Relaxed structures: Fm-3m Ag(100) on Fm-3m NaBr(100)

2 cells of Ag(100) on 1 of NaBr(100), with [010] along [011]; the film is strained by +2.0% and +2.0% in the plane and −2.8% along its normal. The learned potential PET-MAD placed the film on the substrate, for up to three pairs of terminations. DFT then relaxed up to 6 Å on each side of the interface, with the rest of the substrate held and the rest of the film rigid, and the same atoms of each slab alone.

The interface (Ag12Br7Na7), relaxed in r2SCAN+rVV10:
26
Lattice="4.165 0 0 0 4.165 0 0 0 44.8" pbc="T T F"
Br 2.084 2.077 7.191
Na 0.003 4.162 7.321
Na 2.091 2.085 10.182
Br 0 4.162 10.22
Na 0 0 13.152
Br 2.083 2.083 13.152
Br 0 0 16.097
Na 2.083 2.083 16.097
Na 0 0 19.043
Br 2.083 2.083 19.043
Br 4.164 0.003 21.983
Na 2.082 2.089 21.974
Br 2.073 2.067 24.922
Na 4.143 4.13 24.904
Ag 3.769 1.488 27.824
Ag 1.672 3.59 27.809
Ag 1.68 1.497 29.782
Ag 3.761 3.578 29.754
Ag 3.76 1.496 31.732
Ag 1.679 3.576 31.732
Ag 1.677 1.492 33.726
Ag 3.76 3.575 33.726
Ag 3.756 1.491 35.72
Ag 1.674 3.573 35.72
Ag 1.673 1.493 37.665
Ag 3.755 3.575 37.665

The strained slab of Fm-3m Ag(100) alone (Ag12), relaxed in r2SCAN+rVV10:
12
Lattice="4.165 0 0 0 4.165 0 0 0 23.04" pbc="T T F"
Ag 3.757 1.48 6.606
Ag 1.675 3.562 6.606
Ag 1.675 1.48 8.559
Ag 3.758 3.562 8.559
Ag 3.759 1.479 10.519
Ag 1.676 3.562 10.519
Ag 1.677 1.479 12.512
Ag 3.76 3.562 12.512
Ag 3.756 1.478 14.506
Ag 1.673 3.56 14.506
Ag 1.673 1.48 16.45
Ag 3.755 3.562 16.45
